Relaxed structures from a DFT study of an O vacancy near the interface of amorphous SiO2 on β-Ga2O3(-201)

They can include metastable forms and reference structures, such as a clean host or a free molecule. Learned potentials proposed many of the starting structures, and made any amorphous part.

A reaction's end (Ga60HO155Si33, charge +1), relaxed in r2SCAN:
249
Lattice="10.5862 0 0 0.3246 10.5813 0 0 0 27.0751" pbc="T T T"
Ga 4.099 6.844 0.297
Ga 7.997 0.601 0.369
Ga 10.265 2.897 0.633
Ga 1.76 4.771 0.684
O 9.784 1.114 0.843
O 3.513 5.175 0.847
O 5.823 7.181 0.901
O 8.053 9.403 0.897
O 1.425 3.038 1.125
O 8.97 6.543 1.055
O 2.07 0.336 1.224
Ga 6.379 8.846 1.309
O 10.765 8.889 1.269
O 6.948 1.644 1.418
O 3.038 8.005 1.386
O 4.118 2.389 1.478
O 6.297 4.484 1.462
O 5.14 10.118 1.526
O 9.077 3.86 1.586
O 0.84 5.976 1.703
Ga 4.558 4.099 2.211
Ga 0.153 0.086 2.276
Ga 5.32 1.22 2.335
Ga 7.444 3.244 2.304
Ga 6.586 6.114 2.328
Ga 9.036 8.464 2.27
Ga 2.476 2.102 2.402
Ga 1.48 7.555 2.424
Ga 3.526 9.615 2.409
Ga 9.695 5.465 2.534
O 7.201 8.004 2.977
O 0.792 1.527 3.323
O 1.709 9.32 3.331
O 9.527 10.058 3.268
O 2.982 3.683 3.408
O 5.081 5.686 3.391
O 10.041 7.29 3.421
O 3.49 0.75 3.457
O 5.785 2.88 3.458
O 7.957 5.319 3.454
O 6.359 0.113 3.652
O 8.523 2.289 3.673
O 4.529 8.553 3.688
O 10.709 4.393 3.754
O 2.311 6.553 3.805
Ga 8.033 0.608 4.167
Ga 10.226 2.688 4.192
Ga 1.842 4.829 4.223
Ga 4.043 6.881 4.257
Ga 6.195 9.049 4.251
Ga 1.541 9.426 5.216
Ga 3.413 0.942 5.29
Ga 5.593 3.085 5.258
Ga 7.779 5.22 5.29
Ga 9.941 7.318 5.281
O 5.086 1.42 5.892
O 7.274 3.558 5.891
O 9.457 5.659 5.919
O 1.024 7.784 5.879
O 3.208 9.853 5.863
O 0.042 0.038 6.001
O 6.589 6.415 6.026
O 8.732 8.508 6.002
O 7.881 0.714 6.057
O 2.259 2.144 6.082
O 10.086 2.814 6.075
O 4.44 4.27 6.067
O 1.677 4.925 6.098
O 3.853 7.042 6.109
O 6.019 9.167 6.084
Ga 9.394 10.037 7.027
Ga 6.102 0.359 7.109
Ga 0.683 1.565 7.053
Ga 8.297 2.455 7.075
Ga 2.892 3.69 7.085
Ga 10.511 4.545 7.104
Ga 5.059 5.794 7.085
Ga 2.088 6.677 7.081
Ga 7.207 7.92 7.089
Ga 4.237 8.803 7.104
O 9.488 1.212 8.09
O 3.282 5.426 8.114
O 0.551 6.075 8.146
O 5.457 7.553 8.092
O 2.698 8.203 8.132
O 7.612 9.671 8.085
O 4.856 10.36 8.123
O 6.777 1.865 8.198
O 1.105 3.314 8.153
O 8.96 3.937 8.187
O 1.663 0.494 8.303
O 6.094 4.734 8.333
O 8.241 6.824 8.321
O 10.402 8.961 8.272
O 3.917 2.654 8.355
Ga 9.946 7.275 8.819
Ga 3.343 0.986 8.855
Ga 7.782 5.141 8.899
Ga 1.512 9.392 8.853
Ga 5.598 3.072 8.955
Ga 9.335 1.332 9.927
Ga 5.296 7.649 9.936
Ga 7.443 9.796 9.935
Ga 0.953 3.421 10.016
Ga 3.133 5.532 9.958
O 6.998 8.086 10.446
O 9.147 10.242 10.434
O 4.824 5.969 10.486
O 0.393 1.777 10.592
O 2.627 3.893 10.614
O 3.114 1.177 10.689
O 9.84 7.305 10.69
O 4.238 8.903 10.713
O 1.339 9.441 10.704
O 5.598 3.224 10.826
O 7.665 5.177 10.791
O 2.059 6.783 10.782
O 5.996 0.304 10.885
O 10.367 4.568 10.935
O 8.297 2.256 11.295
Ga 8.02 7.005 11.589
Ga 10.233 9.158 11.605
Ga 0.523 6.169 11.686
Ga 4.568 10.574 11.683
Ga 5.748 4.915 11.795
Ga 2.717 8.37 11.755
Ga 1.458 0.706 11.893
Ga 6.417 1.851 11.994
Ga 3.533 2.85 12.014
Ga 8.79 4.106 11.979
O 8.656 8.618 12.486
O 6.4 6.468 12.632
O 10.377 0.149 12.661
O 4.727 1.553 12.742
O 3.002 10.038 12.651
O 0.726 7.865 12.826
O 1.93 2.306 12.908
O 4.21 4.441 12.853
O 8.994 5.922 12.947
Ga 9.105 1.375 12.966
O 1.449 5.154 13.008
O 3.718 7.32 13.027
O 6.96 3.655 13.171
H 5.821 9.27 13.326
O 7.444 0.686 13.374
O 9.689 3.076 13.354
Ga 3.107 5.719 13.621
Ga 7.505 9.457 13.577
Ga 0.849 3.538 13.735
Ga 5.46 7.57 13.769
Si 8.448 6.531 14.425
Si 0.58 7.885 14.462
O 7.391 7.806 14.554
Si 6.981 3.839 14.833
O 0.89 9.38 14.944
O 1.689 6.852 15.041
O 9.794 7.222 15.036
O 7.806 5.223 15.156
O 0.74 4.198 15.44
O 4.827 7.25 15.418
O 7.654 2.519 15.501
O 5.496 3.961 15.504
O 9.251 0.372 15.601
O 3.152 5.153 15.653
Si 1.513 5.495 15.957
Si 0.487 10.437 16.098
O 1.133 1.149 16.285
Si 8.099 1.245 16.391
O 3.219 2.781 16.409
Si 4.174 4.077 16.414
Si 4.841 8.036 16.794
O 3.897 9.377 16.847
O 6.845 0.334 16.875
O 6.37 8.478 17.159
Si 2.1 2.009 17.295
O 0.946 5.957 17.366
O 0.507 9.549 17.433
O 8.9 1.708 17.701
O 4.469 4.556 17.935
O 4.221 7.125 17.993
Si 6.744 9.796 18.014
O 3.002 1.062 18.217
O 8.079 4.131 18.162
O 1.276 2.965 18.314
Si 3.798 10.121 18.303
O 9.123 6.423 18.671
Si 4.854 5.893 18.815
O 6.455 6.117 18.782
Si 10.743 6.278 18.753
O 5.354 10.142 18.83
Si 8.431 2.718 18.858
Si 0.987 9.211 18.946
O 7.994 9.538 19.015
Si 7.883 5.457 19.081
O 2.578 9.44 19.148
O 0.73 7.664 19.299
O 7.059 2.181 19.543
Si 0.602 3.45 19.725
O 0.518 5.062 19.732
O 9.697 2.828 19.849
O 10.549 10.113 19.833
O 4.289 5.889 20.325
Si 9.003 9.805 20.271
O 7.882 4.973 20.622
Si 6.934 1.556 21.049
O 8.104 0.46 21.111
O 1.396 3.059 21.05
O 5.486 0.878 21.279
O 9.101 8.558 21.3
O 3.31 10.29 21.721
Si 4.379 5.594 21.938
Si 7.29 4.359 22.009
O 7.32 2.741 22.069
Si 4.131 0.823 22.165
O 3.54 2.307 22.164
O 5.727 4.729 22.158
Si 2.33 3.341 22.337
O 3.017 4.803 22.339
O 0.882 8.795 22.53
Si 9.822 8.663 22.76
Si 2.16 9.784 22.817
O 4.505 6.886 22.91
O 8.265 4.931 23.152
O 1.181 0.591 23.296
O 9.278 10.015 23.489
O 9.314 7.355 23.572
O 4.545 0.524 23.698
O 1.463 3.101 23.712
O 3.058 9.196 24.022
Si 8.261 6.229 24.12
O 6.723 6.644 24.241
Si 0.919 1.727 24.39
Si 5.213 7.187 24.374
Si 4.399 9.898 24.646
O 9.927 1.609 24.747
O 5.524 8.768 24.651
Si 8.994 0.25 24.884
O 8.707 5.802 25.598
O 4.272 6.678 25.572
O 7.674 0.73 25.653
O 1.67 1.431 25.813
O 9.918 9.701 25.907
O 4.079 10.469 26.13
O 0.23 7.228 26.308
O 1.798 9.376 26.332
Si 2.255 0.171 26.665
O 10.705 4.636 26.709
Si 0.366 8.781 26.688
Si 9.778 6.042 26.757

A reaction's end (Ga60HO155Si33, charge +1), relaxed in r2SCAN:
249
Lattice="10.5862 0 0 0.3246 10.5813 0 0 0 27.0751" pbc="T T T"
Ga 4.092 6.851 0.298
Ga 7.995 0.614 0.367
Ga 10.264 2.906 0.632
Ga 1.757 4.78 0.685
O 9.782 1.125 0.844
O 3.509 5.184 0.857
O 5.817 7.191 0.899
O 8.049 9.416 0.898
O 1.423 3.047 1.129
O 8.962 6.545 1.05
O 2.066 0.344 1.224
Ga 6.374 8.857 1.301
O 10.758 8.897 1.271
O 6.948 1.656 1.421
O 3.032 8.015 1.387
O 4.116 2.401 1.482
O 6.294 4.497 1.463
O 5.138 10.13 1.527
O 9.076 3.869 1.585
O 0.838 5.985 1.703
Ga 4.556 4.112 2.216
Ga 0.15 0.099 2.278
Ga 5.318 1.233 2.334
Ga 7.442 3.257 2.304
Ga 6.583 6.127 2.327
Ga 9.031 8.48 2.273
Ga 2.473 2.114 2.406
Ga 1.473 7.565 2.425
Ga 3.52 9.626 2.405
Ga 9.693 5.474 2.53
O 7.196 8.017 2.975
O 0.789 1.538 3.329
O 1.704 9.333 3.333
O 9.522 10.074 3.271
O 2.981 3.692 3.417
O 5.079 5.7 3.394
O 10.041 7.301 3.415
O 3.484 0.762 3.458
O 5.784 2.896 3.461
O 7.955 5.33 3.454
O 6.353 0.131 3.654
O 8.521 2.307 3.679
O 4.52 8.567 3.688
O 10.706 4.405 3.755
O 2.306 6.565 3.807
Ga 8.028 0.627 4.166
Ga 10.225 2.701 4.2
Ga 1.839 4.84 4.227
Ga 6.187 9.065 4.243
Ga 4.039 6.893 4.26
Ga 1.546 9.442 5.217
Ga 3.407 0.963 5.289
Ga 5.591 3.105 5.26
Ga 7.78 5.224 5.29
Ga 9.946 7.326 5.274
O 5.079 1.44 5.893
O 7.27 3.569 5.903
O 9.456 5.67 5.915
O 1.022 7.803 5.88
O 3.209 9.875 5.871
O 0.05 0.058 6.008
O 6.583 6.418 6.022
O 8.733 8.522 5.975
O 7.879 0.735 6.06
O 2.257 2.16 6.092
O 10.082 2.831 6.085
O 4.44 4.287 6.075
O 1.673 4.94 6.102
O 3.85 7.059 6.112
O 6.016 9.182 6.076
Ga 9.405 10.047 7.004
Ga 6.099 0.384 7.097
Ga 0.681 1.586 7.071
Ga 8.294 2.475 7.095
Ga 2.891 3.706 7.09
Ga 10.504 4.565 7.111
Ga 5.054 5.809 7.095
Ga 2.084 6.697 7.082
Ga 7.213 7.918 7.057
Ga 4.238 8.82 7.105
O 7.628 9.674 8.032
O 9.48 1.232 8.105
O 3.279 5.445 8.11
O 0.55 6.092 8.149
O 5.456 7.579 8.087
O 2.693 8.229 8.138
O 4.878 10.375 8.14
O 6.767 1.874 8.224
O 1.102 3.329 8.155
O 8.95 3.963 8.203
O 1.667 0.511 8.319
O 8.254 6.841 8.305
O 10.39 8.972 8.274
O 3.921 2.669 8.367
O 6.093 4.758 8.354
Ga 3.35 0.996 8.867
Ga 7.779 5.176 8.934
Ga 9.95 7.283 8.851
Ga 1.496 9.411 8.868
Ga 5.596 3.099 8.982
Ga 7.553 9.682 9.845
Ga 9.309 1.377 9.945
Ga 3.103 5.57 9.948
Ga 5.275 7.702 9.932
Ga 0.953 3.439 10.016
O 7.007 8.047 10.409
O 9.16 10.266 10.44
O 4.79 6.024 10.47
O 0.389 1.796 10.593
O 2.629 3.918 10.599
O 3.162 1.189 10.705
O 2.014 6.821 10.733
O 9.818 7.332 10.72
O 4.228 8.966 10.718
O 1.308 9.467 10.72
O 7.649 5.201 10.825
O 6.112 0.192 10.949
O 5.57 3.279 10.868
O 10.376 4.597 10.92
O 8.279 2.315 11.303
H 6.666 0.022 11.747
Ga 0.52 6.19 11.7
Ga 7.984 7.038 11.689
Ga 2.671 8.398 11.728
Ga 10.193 9.169 11.671
Ga 5.704 5.036 11.804
Ga 4.527 10.575 11.783
Ga 1.427 0.737 11.904
Ga 3.532 2.892 11.993
Ga 8.827 4.141 11.976
Ga 6.425 2.109 12.197
O 8.582 8.677 12.505
O 10.363 0.169 12.685
O 4.736 1.569 12.738
O 6.367 6.542 12.669
O 2.949 10.059 12.677
O 0.719 7.86 12.842
O 1.941 2.33 12.891
O 4.21 4.474 12.87
O 3.678 7.357 12.948
Ga 9.073 1.372 13.009
O 1.478 5.176 13
O 8.999 5.906 12.975
O 6.948 3.66 13.25
O 7.393 0.668 13.265
O 9.703 3.078 13.347
Ga 0.863 3.566 13.728
Ga 3.137 5.779 13.671
Ga 5.38 7.848 13.66
Ga 7.294 9.329 13.671
Si 8.537 6.463 14.52
Si 0.647 7.826 14.484
O 7.588 7.739 14.717
Si 7.015 3.805 14.918
O 1.826 6.833 15.031
O 0.904 9.33 14.959
O 9.968 7.019 15.091
O 7.912 5.124 15.223
O 4.82 7.262 15.305
O 0.784 4.196 15.44
O 7.659 2.43 15.497
O 9.253 0.32 15.6
O 5.537 3.92 15.588
O 3.198 5.108 15.715
Si 1.568 5.481 15.972
Si 0.489 10.392 16.102
O 1.131 1.108 16.279
Si 8.098 1.168 16.406
O 3.243 2.714 16.425
Si 4.192 4.014 16.469
Si 4.831 7.977 16.722
O 3.881 9.317 16.836
O 6.839 0.267 16.881
O 6.348 8.414 17.147
Si 2.105 1.952 17.297
O 0.989 5.967 17.367
O 0.507 9.51 17.441
O 8.893 1.642 17.715
O 4.218 7.028 17.901
O 4.47 4.468 18.002
Si 6.728 9.72 18.01
O 8.078 4.081 18.144
O 2.979 0.988 18.224
O 1.281 2.919 18.308
Si 3.787 10.047 18.297
O 9.123 6.374 18.63
Si 10.743 6.246 18.738
Si 4.852 5.854 18.802
O 6.454 6.073 18.773
O 5.341 10.072 18.829
Si 8.427 2.674 18.855
Si 0.977 9.168 18.956
O 7.98 9.476 19.017
Si 7.885 5.414 19.056
O 2.574 9.363 19.152
O 0.695 7.629 19.322
O 7.047 2.159 19.539
Si 0.601 3.41 19.712
O 0.511 5.021 19.707
O 9.697 2.787 19.842
O 10.538 10.079 19.834
O 4.283 5.92 20.313
Si 8.989 9.77 20.266
O 7.9 4.938 20.602
Si 6.922 1.533 21.042
O 1.393 3.033 21.043
O 8.09 0.434 21.096
O 5.474 0.855 21.271
O 9.085 8.536 21.311
O 3.294 10.275 21.721
Si 4.376 5.592 21.919
Si 7.289 4.342 21.989
O 7.307 2.723 22.061
O 5.726 4.728 22.121
Si 4.122 0.804 22.159
O 3.538 2.291 22.165
Si 2.329 3.329 22.324
O 3.017 4.79 22.313
O 0.867 8.785 22.54
Si 9.806 8.653 22.767
Si 2.147 9.771 22.82
O 4.497 6.87 22.912
O 8.251 4.924 23.139
O 1.176 0.58 23.302
O 9.264 10.011 23.492
O 9.295 7.35 23.585
O 4.54 0.502 23.691
O 1.462 3.096 23.702
O 3.049 9.181 24.023
Si 8.246 6.212 24.119
O 6.707 6.619 24.255
Si 0.915 1.726 24.386
Si 5.199 7.17 24.377
Si 4.39 9.884 24.645
O 9.921 1.612 24.741
O 5.512 8.75 24.659
Si 8.986 0.255 24.881
O 8.702 5.781 25.594
O 4.253 6.666 25.575
O 7.668 0.741 25.652
O 1.663 1.436 25.813
O 9.909 9.711 25.911
O 4.07 10.464 26.126
O 10.801 7.235 26.305
O 1.788 9.38 26.333
Si 2.248 0.174 26.662
O 10.706 4.641 26.71
Si 0.354 8.787 26.689
Si 9.768 6.043 26.752

A reaction's end (Ga60HO155Si33, charge +1), relaxed in HSE06:
249
Lattice="10.5862 0 0 0.3246 10.5813 0 0 0 27.0751" pbc="T T T"
Ga 4.102 6.845 0.296
Ga 7.993 0.609 0.361
Ga 10.256 2.913 0.648
Ga 1.75 4.782 0.687
O 9.772 1.134 0.844
O 3.501 5.185 0.843
O 5.816 7.191 0.917
O 8.044 9.417 0.904
O 1.418 3.048 1.117
O 8.969 6.554 1.056
O 2.066 0.34 1.216
Ga 6.376 8.853 1.317
O 10.76 8.901 1.271
O 6.941 1.651 1.41
O 3.038 8.012 1.385
O 4.112 2.398 1.485
O 6.287 4.494 1.474
O 5.138 10.124 1.536
O 9.068 3.874 1.595
O 0.832 5.989 1.704
Ga 4.548 4.107 2.211
Ga 0.143 0.098 2.272
Ga 5.315 1.23 2.328
Ga 7.433 3.247 2.295
Ga 6.572 6.122 2.339
Ga 9.029 8.48 2.276
Ga 2.468 2.113 2.399
Ga 1.482 7.565 2.418
Ga 3.518 9.625 2.406
Ga 9.684 5.482 2.537
O 7.191 8.025 2.98
O 0.777 1.544 3.308
O 1.701 9.328 3.329
O 9.519 10.074 3.264
O 2.967 3.699 3.396
O 5.066 5.699 3.39
O 10.026 7.304 3.423
O 3.471 0.76 3.455
O 5.777 2.887 3.457
O 7.947 5.346 3.459
O 6.352 0.126 3.651
O 8.515 2.297 3.669
O 4.52 8.563 3.688
O 10.701 4.404 3.75
O 2.305 6.562 3.802
Ga 8.025 0.62 4.164
Ga 10.215 2.701 4.185
Ga 1.832 4.841 4.219
Ga 6.181 9.068 4.247
Ga 4.032 6.894 4.256
Ga 1.541 9.426 5.214
Ga 3.411 0.942 5.288
Ga 5.594 3.084 5.257
Ga 7.777 5.224 5.291
Ga 9.938 7.322 5.281
O 5.083 1.42 5.884
O 7.274 3.561 5.881
O 9.456 5.661 5.911
O 1.021 7.786 5.871
O 3.206 9.855 5.856
O 0.045 0.035 6.007
O 6.592 6.412 6.039
O 8.735 8.506 6.015
O 7.883 0.714 6.053
O 2.263 2.14 6.092
O 10.088 2.814 6.068
O 4.445 4.266 6.075
O 1.678 4.925 6.094
O 3.852 7.041 6.107
O 6.019 9.168 6.08
Ga 0.679 1.566 7.047
Ga 9.393 10.04 7.024
Ga 6.097 0.361 7.107
Ga 8.294 2.458 7.071
Ga 2.891 3.693 7.08
Ga 10.508 4.549 7.1
Ga 5.057 5.795 7.082
Ga 2.084 6.68 7.078
Ga 7.204 7.923 7.088
Ga 4.233 8.806 7.103
O 9.48 1.218 8.089
O 3.277 5.43 8.113
O 0.544 6.084 8.132
O 5.451 7.56 8.09
O 2.689 8.211 8.119
O 7.603 9.678 8.085
O 4.845 10.368 8.11
O 6.766 1.874 8.179
O 1.098 3.319 8.15
O 8.952 3.946 8.169
O 1.656 0.496 8.301
O 6.092 4.738 8.333
O 8.24 6.828 8.322
O 10.399 8.964 8.273
O 3.913 2.659 8.356
Ga 3.334 0.993 8.844
Ga 9.942 7.278 8.815
Ga 5.596 3.076 8.947
Ga 7.78 5.145 8.891
Ga 1.507 9.395 8.851
Ga 9.344 1.32 9.925
Ga 5.302 7.643 9.934
Ga 7.447 9.789 9.936
Ga 0.957 3.415 10.012
Ga 3.138 5.525 9.956
O 7.002 8.079 10.44
O 9.149 10.235 10.431
O 4.826 5.965 10.481
O 0.397 1.774 10.586
O 2.628 3.888 10.611
O 3.11 1.168 10.677
O 9.847 7.296 10.686
O 4.249 8.891 10.72
O 1.34 9.425 10.7
O 5.617 3.224 10.817
O 7.676 5.174 10.783
O 2.073 6.772 10.795
O 6.003 0.294 10.889
O 10.378 4.563 10.935
O 8.304 2.249 11.288
Ga 8.022 6.998 11.584
Ga 10.236 9.151 11.604
Ga 0.528 6.167 11.682
Ga 4.566 10.575 11.665
Ga 5.746 4.909 11.788
Ga 2.728 8.365 11.755
Ga 1.458 0.702 11.891
Ga 6.416 1.849 11.989
Ga 3.523 2.847 12.019
Ga 8.797 4.101 11.965
O 8.653 8.611 12.472
O 10.374 0.149 12.647
O 6.399 6.458 12.625
O 3.005 10.037 12.635
O 4.721 1.553 12.72
O 4.205 4.439 12.839
O 0.718 7.858 12.83
O 1.924 2.305 12.902
O 8.986 5.913 12.94
Ga 9.1 1.373 12.95
O 1.446 5.151 13.009
O 3.721 7.315 13.04
O 6.953 3.637 13.171
O 9.689 3.07 13.338
H 5.818 9.265 13.323
O 7.449 0.675 13.363
Ga 3.103 5.712 13.613
Ga 7.498 9.449 13.556
Ga 0.842 3.537 13.729
Ga 5.466 7.552 13.776
Si 8.439 6.52 14.412
O 7.391 7.798 14.537
Si 0.566 7.876 14.463
Si 6.974 3.828 14.827
O 0.864 9.371 14.949
O 1.675 6.846 15.042
O 9.783 7.206 15.027
O 7.796 5.213 15.142
O 0.749 4.19 15.432
O 4.841 7.255 15.43
O 7.643 2.513 15.505
O 5.491 3.956 15.498
O 9.255 0.383 15.623
O 3.151 5.154 15.646
Si 1.51 5.488 15.951
Si 0.486 10.434 16.106
O 1.147 1.134 16.294
Si 8.1 1.252 16.405
O 3.22 2.792 16.421
Si 4.176 4.084 16.414
Si 4.859 8.036 16.804
O 6.854 0.339 16.897
O 3.911 9.371 16.853
O 6.387 8.484 17.161
Si 2.112 1.999 17.3
O 0.941 5.942 17.359
O 0.511 9.546 17.436
O 8.896 1.726 17.709
O 4.486 4.57 17.927
O 4.248 7.132 18.01
Si 6.75 9.795 18.025
O 3.029 1.057 18.206
O 8.078 4.136 18.186
O 1.287 2.94 18.326
Si 3.807 10.114 18.305
O 9.139 6.412 18.697
Si 4.871 5.894 18.824
O 6.47 6.118 18.81
Si 10.758 6.268 18.753
O 5.359 10.13 18.837
Si 8.435 2.725 18.876
Si 0.991 9.204 18.944
O 7.992 9.534 19.031
Si 7.895 5.457 19.108
O 2.578 9.449 19.144
O 0.751 7.654 19.286
O 7.072 2.184 19.568
Si 0.617 3.443 19.727
O 0.546 5.054 19.726
O 10.548 10.094 19.831
O 9.71 2.833 19.853
O 4.302 5.873 20.331
Si 9.005 9.797 20.28
O 7.893 4.968 20.644
O 8.113 0.454 21.121
Si 6.946 1.551 21.067
O 1.403 3.058 21.055
O 5.499 0.874 21.296
O 9.106 8.554 21.309
O 3.325 10.278 21.727
Si 4.391 5.582 21.943
Si 7.298 4.351 22.027
O 7.329 2.734 22.088
Si 4.139 0.816 22.17
O 3.543 2.295 22.159
O 5.736 4.72 22.167
Si 2.34 3.334 22.338
O 3.031 4.791 22.343
O 0.89 8.793 22.531
Si 9.832 8.654 22.763
Si 2.168 9.78 22.815
O 4.514 6.873 22.913
O 8.268 4.923 23.172
O 1.193 0.59 23.282
O 9.286 9.998 23.5
O 9.33 7.342 23.567
O 4.542 0.522 23.704
O 1.473 3.094 23.71
O 3.057 9.194 24.023
Si 8.27 6.229 24.123
O 6.737 6.658 24.233
Si 0.927 1.719 24.38
Si 5.223 7.185 24.371
O 5.521 8.766 24.642
Si 4.397 9.894 24.645
O 9.937 1.599 24.731
Si 9 0.249 24.882
O 7.683 0.74 25.645
O 8.706 5.815 25.606
O 4.295 6.676 25.575
O 1.676 1.421 25.8
O 9.915 9.713 25.92
O 4.076 10.458 26.129
O 0.224 7.239 26.314
O 1.792 9.377 26.331
Si 2.253 0.167 26.66
O 10.695 4.648 26.719
Si 0.36 8.789 26.694
Si 9.775 6.053 26.765
